Relaxed structures: CaTl2O2

In CaTl2O2, every Ca atom was replaced by Mg or Sr. Each began in the structure of CaTl2O2, and the atoms and the lattice relaxed within its symmetry.

CaTl2O2 (R-3m), relaxed in rev-vdW-DF2 (VASP):
{"group": "R-3m", "cell": {"a": 3.486, "c": 27.56}, "sites": [["Ca", "3a", 0, 0, 0], ["O", "6c", 0, 0, 0.3801], ["Tl", "6c", 0, 0, 0.2287]]}

CaTl2O2 (R-3m), relaxed in LDA (Quantum ESPRESSO):
{"group": "R-3m", "cell": {"a": 3.399, "c": 26.624}, "sites": [["Ca", "3a", 0, 0, 0], ["O", "6c", 0, 0, 0.3809], ["Tl", "6c", 0, 0, 0.227]]}

CaTl2O2 (R-3m), relaxed in r2SCAN+rVV10 (VASP):
{"group": "R-3m", "cell": {"a": 3.46, "c": 27.495}, "sites": [["Ca", "3a", 0, 0, 0], ["O", "6c", 0, 0, 0.3806], ["Tl", "6c", 0, 0, 0.2286]]}

CaTl2O2 (R-3m), relaxed in HSE06+D3(BJ) (VASP):
{"group": "R-3m", "cell": {"a": 3.427, "c": 26.921}, "sites": [["Ca", "3a", 0, 0, 0], ["O", "6c", 0, 0, 0.3816], ["Tl", "6c", 0, 0, 0.2269]]}

MgTl2O2 (R-3m), relaxed in rev-vdW-DF2 (VASP):
{"group": "R-3m", "cell": {"a": 3.269, "c": 27.59}, "sites": [["Mg", "3a", 0, 0, 0], ["O", "6c", 0, 0, 0.3735], ["Tl", "6c", 0, 0, 0.2321]]}

MgTl2O2 (R-3m), relaxed in LDA (Quantum ESPRESSO):
{"group": "R-3m", "cell": {"a": 3.194, "c": 26.853}, "sites": [["Mg", "3a", 0, 0, 0], ["O", "6c", 0, 0, 0.3741], ["Tl", "6c", 0, 0, 0.2309]]}

MgTl2O2 (R-3m), relaxed in r2SCAN+rVV10 (VASP):
{"group": "R-3m", "cell": {"a": 3.237, "c": 27.479}, "sites": [["Mg", "3a", 0, 0, 0], ["O", "6c", 0, 0, 0.3735], ["Tl", "6c", 0, 0, 0.2322]]}

MgTl2O2 (R-3m), relaxed in HSE06+D3(BJ) (VASP):
{"group": "R-3m", "cell": {"a": 3.206, "c": 26.841}, "sites": [["Mg", "3a", 0, 0, 0], ["O", "6c", 0, 0, 0.3745], ["Tl", "6c", 0, 0, 0.2306]]}

SrTl2O2 (R-3m), relaxed in LDA (Quantum ESPRESSO):
{"group": "R-3m", "cell": {"a": 3.551, "c": 26.381}, "sites": [["O", "6c", 0, 0, 0.386], ["Sr", "3a", 0, 0, 0], ["Tl", "6c", 0, 0, 0.2237]]}

SrTl2O2 (R-3m), relaxed in r2SCAN+rVV10 (VASP):
{"group": "R-3m", "cell": {"a": 3.607, "c": 27.432}, "sites": [["O", "6c", 0, 0, 0.3852], ["Sr", "3a", 0, 0, 0], ["Tl", "6c", 0, 0, 0.2259]]}

SrTl2O2 (R-3m), relaxed in HSE06+D3(BJ) (VASP):
{"group": "R-3m", "cell": {"a": 3.571, "c": 26.903}, "sites": [["O", "6c", 0, 0, 0.3863], ["Sr", "3a", 0, 0, 0], ["Tl", "6c", 0, 0, 0.2242]]}

SrTl2O2 (R-3m), held on the lattice of CaTl2O2, relaxed in r2SCAN+D3(BJ) (VASP):
{"group": "R-3m", "cell": {"a": 3.461, "c": 27.539}, "sites": [["O", "6c", 0, 0, 0.3863], ["Sr", "3a", 0, 0, 0], ["Tl", "6c", 0, 0, 0.2239]]}

SrTl2O2 (R-3m), held on the lattice of CaTl2O2, relaxed in rev-vdW-DF2 (VASP):
{"group": "R-3m", "cell": {"a": 3.486, "c": 27.56}, "sites": [["O", "6c", 0, 0, 0.386], ["Sr", "3a", 0, 0, 0], ["Tl", "6c", 0, 0, 0.2238]]}

SrTl2O2 (R-3m), held on the lattice of CaTl2O2, relaxed in LDA (Quantum ESPRESSO):
{"group": "R-3m", "cell": {"a": 3.399, "c": 26.625}, "sites": [["O", "6c", 0, 0, 0.3869], ["Sr", "3a", 0, 0, 0], ["Tl", "6c", 0, 0, 0.222]]}

SrTl2O2 (R-3m), held on the lattice of CaTl2O2, relaxed in r2SCAN+rVV10 (VASP):
{"group": "R-3m", "cell": {"a": 3.461, "c": 27.488}, "sites": [["O", "6c", 0, 0, 0.3864], ["Sr", "3a", 0, 0, 0], ["Tl", "6c", 0, 0, 0.2237]]}

SrTl2O2 (R-3m), held on the lattice of CaTl2O2, relaxed in HSE06+D3(BJ) (VASP):
{"group": "R-3m", "cell": {"a": 3.427, "c": 26.922}, "sites": [["O", "6c", 0, 0, 0.3873], ["Sr", "3a", 0, 0, 0], ["Tl", "6c", 0, 0, 0.2222]]}
